Relaxed structures from a DFT study of interstitial Ta at the 90° Shockley partial in Si (Fd-3m)

They can include metastable forms and reference structures, such as a clean host or a free molecule. Learned potentials proposed many of the starting structures, and made any amorphous part.

The defect in the dipole's cell (Si576Ta, net moment 1 μB), relaxed in r2SCAN:
577
Lattice="18.8602 -18.9094 0.0129 21.0645 18.9094 -0.0214 0 0 15.3992" pbc="T T T"
Si 19.645 -16.15 0.019
Si 21.832 -15.347 0.02
Si 15.077 -12.997 0.015
Si 21.741 -12.99 0.014
Si 17.297 -12.204 0.017
Si 23.925 -12.16 0.013
Si 10.566 -9.844 0.018
Si 17.262 -9.841 0.014
Si 23.901 -9.818 0.009
Si 19.487 -9.059 0.013
Si 19.509 -6.702 0.013
Si 26.13 -6.695 0.001
Si 8.26 -5.882 0.011
Si 15.068 -5.897 0.006
Si 21.738 -5.92 0.011
Si 28.342 -5.927 0.021
Si 21.819 -3.567 0.012
Si 28.389 -3.582 0.028
Si 15.156 -3.534 0.006
Si 24.077 -2.853 0.011
Si 3.68 -2.758 0.02
Si 17.424 -2.767 0.006
Si 17.699 -0.419 0.013
Si 1.084 0.396 0.03
Si 20.201 2.726 0.005
Si 34.027 2.706 0.013
Si 7.34 2.792 0.002
Si 13.739 2.894 0.017
Si 36.234 3.548 0.005
Si 15.948 3.604 0.008
Si 22.399 3.57 0.007
Si 16.015 5.939 0.009
Si 22.622 5.914 0.002
Si 29.402 5.883 0.028
Si 18.226 6.709 0.002
Si 24.865 6.683 0.004
Si 31.643 6.673 0.001
Si 24.897 9.047 0.003
Si 11.644 9.065 -0.01
Si 18.25 9.055 0.004
Si 13.85 9.827 0.024
Si 20.457 9.849 -0.002
Si 27.133 9.831 0.014
Si 20.423 12.204 -0.004
Si 27.105 12.205 0.002
Si 16.022 12.942 -0.012
Si 22.632 12.993 -0.005
Si 22.537 15.352 -0.007
Si 18.106 16.133 -0.011
Si 3.349 -0.398 0.081
Si 7.628 0.429 0.072
Si 29.468 3.508 0.072
Si 13.827 12.16 0.057
Si 30.602 -2.85 0.154
Si 13.34 0.612 0.263
Si 31.142 -0.607 0.658
Si 11.128 0.618 1.256
Si 33.345 -0.603 1.659
Si 11.714 -3.424 1.808
Si 10.575 2.87 1.761
Si 16.331 -16.147 1.942
Si 18.531 -15.346 1.945
Si 18.427 -12.989 1.94
Si 25.026 -12.958 1.923
Si 13.907 -12.254 1.941
Si 20.633 -12.199 1.938
Si 13.896 -9.862 1.932
Si 20.599 -9.844 1.935
Si 27.189 -9.817 1.907
Si 16.134 -9.066 1.941
Si 29.406 -9.092 1.926
Si 9.437 -9.036 1.944
Si 22.807 -9.044 1.937
Si 29.402 -6.772 1.932
Si 16.16 -6.691 1.943
Si 22.833 -6.695 1.937
Si 9.436 -6.633 1.932
Si 18.405 -5.917 1.94
Si 25.051 -5.918 1.932
Si 11.686 -5.822 1.871
Si 18.498 -3.556 1.942
Si 4.834 -3.535 1.949
Si 33.751 -2.894 1.928
Si 20.743 -2.766 1.934
Si 27.362 -2.769 1.948
Si 14.049 -2.703 1.911
Si 20.961 -0.414 1.915
Si 27.623 -0.406 1.855
Si 23.186 0.366 1.911
Si 37.713 0.402 1.914
Si 4.078 2.761 1.934
Si 16.95 2.752 1.944
Si 32.762 3.39 1.94
Si 19.174 3.542 1.938
Si 25.981 3.488 1.869
Si 6.227 3.61 1.905
Si 12.709 3.732 1.922
Si 32.733 5.806 1.924
Si 19.298 5.898 1.927
Si 26.002 5.859 1.897
Si 12.735 6.039 1.931
Si 14.95 6.739 1.934
Si 21.522 6.701 1.925
Si 8.343 6.77 1.862
Si 28.273 9.036 1.94
Si 14.955 9.067 1.945
Si 21.557 9.06 1.927
Si 17.154 9.847 1.928
Si 23.784 9.845 1.925
Si 17.118 12.19 1.926
Si 23.757 12.209 1.924
Si 19.311 12.987 1.922
Si 25.98 13.009 1.927
Si 19.212 15.338 1.914
Si 21.398 16.141 1.916
Si 21.084 18.5 1.926
Si 31.594 -6.007 2.02
Si 25.154 -3.567 1.955
Si 7.056 -2.705 1.957
Si 14.516 -0.375 2.013
Si 4.479 0.414 2.001
Si 16.73 0.398 1.968
Si 23.504 2.748 1.957
Si 28.259 6.639 1.962
Si 31.576 -3.682 2.089
Si 6.792 -0.339 2.107
Si 30.429 2.643 2.058
Si 29.822 0.338 2.326
Si 11.226 -0.341 3.463
Si 34.258 0.337 3.677
Si 26.504 0.369 3.744
Si 9.467 3.686 3.696
Si 26.091 -9.071 3.841
Si 12.778 -9.032 3.848
Si 12.79 -6.633 3.826
Si 10.655 -2.648 3.755
Si 24.284 -0.4 3.818
Si 36.569 -0.417 3.784
Si 1.105 0.403 3.846
Si 20.267 2.74 3.85
Si 34.007 2.705 3.836
Si 13.676 2.784 3.831
Si 36.226 3.533 3.84
Si 22.642 5.928 3.844
Si 9.451 6.011 3.765
Si 24.897 6.678 3.831
Si 18.239 9.037 3.849
Si 24.92 9.056 3.841
Si 20.414 12.194 3.848
Si 27.148 12.255 3.848
Si 22.622 12.983 3.846
Si 22.52 15.339 3.841
Si 18.11 16.145 3.838
Si 19.651 -16.147 3.87
Si 21.836 -15.342 3.871
Si 15.073 -13.011 3.861
Si 21.737 -12.992 3.864
Si 17.295 -12.213 3.863
Si 23.928 -12.194 3.859
Si 10.55 -9.871 3.864
Si 23.892 -9.851 3.857
Si 17.266 -9.849 3.861
Si 19.49 -9.061 3.86
Si 19.52 -6.702 3.859
Si 26.096 -6.745 3.855
Si 28.307 -6.033 3.851
Si 15.05 -5.873 3.866
Si 21.743 -5.904 3.858
Si 8.323 -5.802 3.865
Si 28.327 -3.724 3.858
Si 34.819 -3.611 3.879
Si 15.119 -3.497 3.872
Si 21.841 -3.549 3.852
Si 8.308 -3.387 3.856
Si 3.655 -2.767 3.865
Si 24.068 -2.754 3.854
Si 17.41 -2.749 3.87
Si 3.336 -0.407 3.87
Si 17.698 -0.399 3.932
Si 13.42 0.426 3.904
Si 19.962 0.391 3.886
Si 26.991 2.689 3.851
Si 7.294 2.895 3.857
Si 15.891 3.554 3.862
Si 22.515 3.569 3.898
Si 29.361 5.82 3.914
Si 15.992 5.906 3.859
Si 31.613 6.634 3.855
Si 18.21 6.686 3.851
Si 11.643 6.776 3.852
Si 11.639 9.096 3.858
Si 13.858 9.818 3.877
Si 20.446 9.839 3.852
Si 27.156 9.864 3.855
Si 13.842 12.14 3.909
Si 16.021 12.956 3.861
Si 30.463 -2.867 4.023
Si 29.332 3.421 3.983
Si 7.7 0.604 4.124
Si 29.905 -0.616 4.532
Si 9.902 0.609 5.125
Si 27.679 -0.609 5.505
Si 10.441 2.853 5.63
Si 11.705 -3.435 5.74
Si 33.417 -0.431 5.71
Si 37.7 0.394 5.704
Si 8.358 6.75 5.715
Si 21.105 18.508 5.743
Si 16.311 -16.156 5.789
Si 18.516 -15.357 5.794
Si 18.418 -12.998 5.791
Si 25.025 -12.943 5.797
Si 13.945 -12.207 5.784
Si 20.626 -12.208 5.79
Si 20.59 -9.853 5.788
Si 13.918 -9.831 5.771
Si 27.196 -9.827 5.762
Si 22.797 -9.059 5.781
Si 29.4 -9.06 5.793
Si 9.432 -9.047 5.79
Si 16.152 -9.049 5.783
Si 16.179 -6.682 5.779
Si 22.816 -6.713 5.783
Si 29.396 -6.737 5.8
Si 9.433 -6.646 5.787
Si 31.602 -5.999 5.842
Si 18.423 -5.908 5.783
Si 25.026 -5.942 5.777
Si 11.679 -5.832 5.764
Si 4.817 -3.552 5.781
Si 25.087 -3.607 5.779
Si 18.527 -3.55 5.781
Si 27.295 -2.892 5.764
Si 20.776 -2.754 5.781
Si 33.704 -2.794 5.781
Si 7.025 -2.709 5.772
Si 14.011 -2.696 5.82
Si 21.058 -0.405 5.79
Si 4.317 0.407 5.822
Si 23.301 0.396 5.774
Si 16.951 2.747 5.784
Si 23.622 2.741 5.794
Si 4.081 2.772 5.783
Si 19.189 3.536 5.776
Si 25.891 3.525 5.766
Si 32.868 3.508 5.787
Si 6.236 3.631 5.801
Si 12.653 3.587 5.757
Si 12.703 5.932 5.763
Si 19.298 5.896 5.775
Si 25.982 5.891 5.774
Si 32.789 5.881 5.775
Si 14.917 6.696 5.784
Si 21.526 6.691 5.775
Si 28.236 6.664 5.809
Si 14.938 9.035 5.798
Si 28.262 9.05 5.787
Si 21.558 9.05 5.773
Si 17.146 9.815 5.776
Si 23.787 9.828 5.769
Si 17.122 12.157 5.772
Si 23.753 12.194 5.767
Si 19.307 12.987 5.771
Si 25.972 12.993 5.771
Si 19.217 15.344 5.765
Si 21.405 16.144 5.767
Si 31.578 -3.676 5.894
Si 6.525 -0.374 5.884
Si 16.572 0.406 5.852
Si 30.644 2.679 5.89
Si 14.253 -0.334 5.95
Si 31.232 0.369 6.173
Si 9.81 -0.373 7.309
Si 26.773 0.333 7.529
Si 10.405 -2.681 7.597
Si 24.45 -0.411 7.642
Si 34.519 0.37 7.6
Si 9.46 3.678 7.587
Si 9.442 6 7.642
Si 19.648 -16.15 7.719
Si 21.834 -15.347 7.72
Si 15.077 -12.996 7.715
Si 21.742 -12.99 7.714
Si 17.297 -12.202 7.717
Si 23.925 -12.159 7.713
Si 10.552 -9.865 7.717
Si 17.265 -9.837 7.713
Si 23.901 -9.817 7.709
Si 12.787 -9.053 7.698
Si 19.49 -9.052 7.712
Si 26.108 -9.035 7.686
Si 12.814 -6.667 7.675
Si 19.519 -6.692 7.713
Si 26.128 -6.695 7.701
Si 8.259 -5.884 7.71
Si 15.069 -5.897 7.706
Si 21.746 -5.901 7.709
Si 28.34 -5.925 7.721
Si 28.383 -3.58 7.727
Si 34.809 -3.633 7.682
Si 8.183 -3.51 7.699
Si 15.164 -3.531 7.705
Si 21.85 -3.543 7.71
Si 3.68 -2.758 7.72
Si 17.438 -2.758 7.706
Si 24.086 -2.753 7.701
Si 17.733 -0.408 7.713
Si 36.728 -0.411 7.662
Si 1.084 0.396 7.73
Si 19.974 0.393 7.696
Si 20.262 2.742 7.705
Si 27.035 2.693 7.661
Si 34.025 2.706 7.713
Si 7.338 2.791 7.702
Si 13.742 2.895 7.717
Si 29.344 3.431 7.747
Si 22.513 3.541 7.703
Si 36.233 3.549 7.704
Si 15.953 3.605 7.708
Si 29.368 5.829 7.722
Si 16.017 5.94 7.709
Si 22.626 5.901 7.703
Si 31.615 6.643 7.7
Si 11.645 6.745 7.682
Si 18.23 6.707 7.703
Si 24.871 6.673 7.705
Si 24.898 9.041 7.702
Si 11.643 9.067 7.69
Si 18.251 9.054 7.704
Si 13.85 9.826 7.723
Si 20.459 9.849 7.698
Si 27.132 9.827 7.715
Si 20.423 12.204 7.696
Si 27.104 12.203 7.701
Si 16.021 12.941 7.687
Si 22.634 12.99 7.695
Si 22.538 15.35 7.692
Si 18.106 16.134 7.688
Si 3.349 -0.399 7.781
Si 7.627 0.429 7.771
Si 13.827 12.159 7.755
Si 30.599 -2.852 7.854
Si 13.338 0.614 7.964
Si 31.14 -0.608 8.356
Si 11.126 0.619 8.954
Si 33.342 -0.605 9.361
Si 11.716 -3.425 9.505
Si 10.573 2.871 9.459
Si 16.334 -16.146 9.639
Si 18.532 -15.345 9.643
Si 18.428 -12.988 9.638
Si 25.026 -12.957 9.623
Si 13.902 -12.255 9.638
Si 20.634 -12.197 9.637
Si 13.896 -9.863 9.63
Si 20.601 -9.841 9.633
Si 27.188 -9.817 9.607
Si 16.135 -9.063 9.64
Si 29.405 -9.09 9.626
Si 9.434 -9.041 9.643
Si 22.808 -9.04 9.635
Si 29.4 -6.769 9.632
Si 16.165 -6.687 9.642
Si 22.835 -6.69 9.633
Si 9.435 -6.637 9.63
Si 18.412 -5.909 9.638
Si 25.05 -5.906 9.626
Si 11.686 -5.824 9.569
Si 25.139 -3.553 9.629
Si 4.833 -3.536 9.649
Si 18.513 -3.546 9.641
Si 33.752 -2.895 9.626
Si 20.764 -2.755 9.631
Si 14.051 -2.702 9.608
Si 21.041 -0.404 9.616
Si 27.607 -0.421 9.578
Si 23.316 0.382 9.566
Si 37.712 0.402 9.613
Si 23.644 2.727 9.598
Si 4.078 2.761 9.635
Si 16.965 2.753 9.638
Si 32.742 3.386 9.629
Si 19.195 3.541 9.635
Si 25.932 3.488 9.618
Si 6.227 3.61 9.606
Si 12.707 3.733 9.618
Si 32.727 5.801 9.621
Si 19.302 5.897 9.631
Si 25.998 5.865 9.622
Si 12.734 6.04 9.629
Si 14.95 6.74 9.633
Si 21.527 6.697 9.627
Si 8.343 6.77 9.562
Si 28.271 9.028 9.639
Si 14.954 9.068 9.644
Si 21.559 9.057 9.626
Si 17.154 9.847 9.628
Si 23.788 9.839 9.628
Si 17.118 12.19 9.626
Si 23.758 12.205 9.624
Si 19.31 12.988 9.621
Si 25.98 13.007 9.626
Si 19.212 15.338 9.613
Si 21.398 16.141 9.615
Si 21.083 18.5 9.625
Si 31.595 -6.011 9.718
Si 27.356 -2.778 9.655
Si 7.056 -2.706 9.656
Si 14.52 -0.373 9.707
Si 4.48 0.414 9.701
Si 16.737 0.399 9.659
Si 30.395 2.649 9.733
Si 28.259 6.628 9.662
Si 31.579 -3.688 9.784
Si 6.792 -0.339 9.807
Si 29.81 0.344 10.01
Si 11.226 -0.341 11.16
Si 34.257 0.337 11.377
Si 9.467 3.687 11.395
Si 26.091 -9.068 11.539
Si 12.778 -9.032 11.547
Si 26.096 -6.74 11.548
Si 12.79 -6.633 11.524
Si 24.069 -2.751 11.546
Si 10.655 -2.648 11.453
Si 24.29 -0.399 11.533
Si 36.569 -0.418 11.483
Si 1.105 0.403 11.545
Si 26.506 0.374 11.473
Si 34.003 2.705 11.522
Si 13.676 2.784 11.523
Si 36.223 3.533 11.532
Si 22.516 3.564 11.485
Si 9.45 6.011 11.464
Si 18.239 9.038 11.549
Si 24.922 9.055 11.549
Si 20.446 9.838 11.55
Si 20.414 12.194 11.546
Si 27.148 12.254 11.547
Si 22.622 12.983 11.545
Si 22.52 15.339 11.54
Si 18.11 16.145 11.537
Si 19.651 -16.147 11.569
Si 21.836 -15.342 11.571
Si 15.072 -13.011 11.557
Si 21.737 -12.991 11.562
Si 17.294 -12.214 11.561
Si 23.928 -12.192 11.558
Si 10.551 -9.87 11.564
Si 17.266 -9.849 11.559
Si 23.892 -9.849 11.556
Si 19.49 -9.061 11.558
Si 19.52 -6.702 11.557
Si 28.308 -6.029 11.554
Si 15.05 -5.873 11.564
Si 21.744 -5.904 11.556
Si 8.323 -5.802 11.564
Si 28.332 -3.72 11.563
Si 34.819 -3.611 11.578
Si 15.119 -3.497 11.569
Si 21.842 -3.55 11.555
Si 8.308 -3.388 11.554
Si 3.655 -2.767 11.564
Si 17.411 -2.75 11.566
Si 3.336 -0.407 11.57
Si 17.705 -0.401 11.619
Si 13.421 0.426 11.598
Si 19.976 0.384 11.571
Si 20.269 2.735 11.562
Si 26.998 2.693 11.587
Si 7.295 2.895 11.557
Si 15.891 3.554 11.552
Si 29.363 5.821 11.619
Si 15.992 5.906 11.558
Si 22.646 5.925 11.551
Si 31.614 6.635 11.555
Si 18.209 6.687 11.552
Si 24.9 6.676 11.556
Si 11.643 6.776 11.551
Si 11.639 9.096 11.557
Si 13.858 9.817 11.577
Si 27.158 9.863 11.556
Si 13.842 12.14 11.608
Si 16.021 12.956 11.56
Si 30.473 -2.869 11.717
Si 29.331 3.422 11.68
Si 7.702 0.604 11.824
Si 29.924 -0.617 12.211
Si 9.904 0.609 12.824
Si 27.718 -0.591 13.201
Si 10.443 2.853 13.327
Si 11.705 -3.433 13.438
Si 33.417 -0.429 13.412
Si 23.196 0.362 13.448
Si 37.701 0.394 13.403
Si 23.469 2.751 13.437
Si 8.357 6.751 13.414
Si 21.105 18.508 13.442
Si 16.306 -16.156 13.486
Si 18.513 -15.357 13.492
Si 18.417 -12.998 13.49
Si 25.025 -12.943 13.496
Si 13.949 -12.206 13.482
Si 20.625 -12.208 13.489
Si 20.589 -9.852 13.486
Si 13.917 -9.831 13.47
Si 27.196 -9.825 13.46
Si 16.151 -9.053 13.481
Si 22.797 -9.059 13.48
Si 29.401 -9.061 13.493
Si 9.437 -9.04 13.49
Si 16.173 -6.688 13.478
Si 22.817 -6.712 13.481
Si 29.398 -6.739 13.5
Si 9.436 -6.642 13.485
Si 31.603 -5.999 13.541
Si 18.415 -5.919 13.481
Si 25.03 -5.943 13.473
Si 11.681 -5.829 13.463
Si 4.818 -3.552 13.48
Si 18.509 -3.566 13.481
Si 25.105 -3.605 13.459
Si 27.309 -2.873 13.471
Si 20.752 -2.777 13.481
Si 33.707 -2.792 13.481
Si 7.026 -2.708 13.471
Si 14.01 -2.696 13.517
Si 20.999 -0.434 13.501
Si 4.318 0.408 13.521
Si 16.569 0.404 13.54
Si 16.937 2.747 13.478
Si 4.081 2.772 13.483
Si 19.17 3.536 13.47
Si 25.957 3.531 13.512
Si 32.882 3.511 13.477
Si 6.237 3.631 13.501
Si 12.656 3.586 13.453
Si 12.703 5.931 13.461
Si 19.296 5.895 13.476
Si 25.995 5.887 13.501
Si 32.795 5.884 13.473
Si 14.916 6.696 13.484
Si 21.523 6.692 13.474
Si 28.244 6.675 13.514
Si 14.938 9.036 13.498
Si 21.557 9.051 13.471
Si 28.268 9.057 13.488
Si 17.146 9.816 13.475
Si 23.785 9.832 13.471
Si 17.122 12.158 13.471
Si 23.752 12.197 13.467
Si 19.307 12.986 13.47
Si 25.973 12.993 13.47
Si 19.217 15.344 13.465
Si 21.405 16.145 13.466
Si 31.582 -3.676 13.593
Si 6.525 -0.374 13.583
Si 14.251 -0.335 13.644
Si 30.664 2.686 13.58
Si 31.232 0.374 13.872
Si 9.811 -0.372 15.009
Si 26.934 0.438 15.192
Si 10.406 -2.68 15.296
Si 34.523 0.371 15.299
Si 27.232 2.762 15.341
Si 9.463 3.678 15.287
Si 9.442 6.001 15.341
Si 12.797 -9.042 15.398
Si 26.108 -9.035 15.385
Si 12.816 -6.661 15.375
Si 34.809 -3.633 15.383
Si 8.184 -3.509 15.398
Si 24.283 -0.541 15.378
Si 36.731 -0.412 15.361
Si 19.92 0.386 15.392
Ta 24.681 1.876 15.361
Si 11.646 6.743 15.382
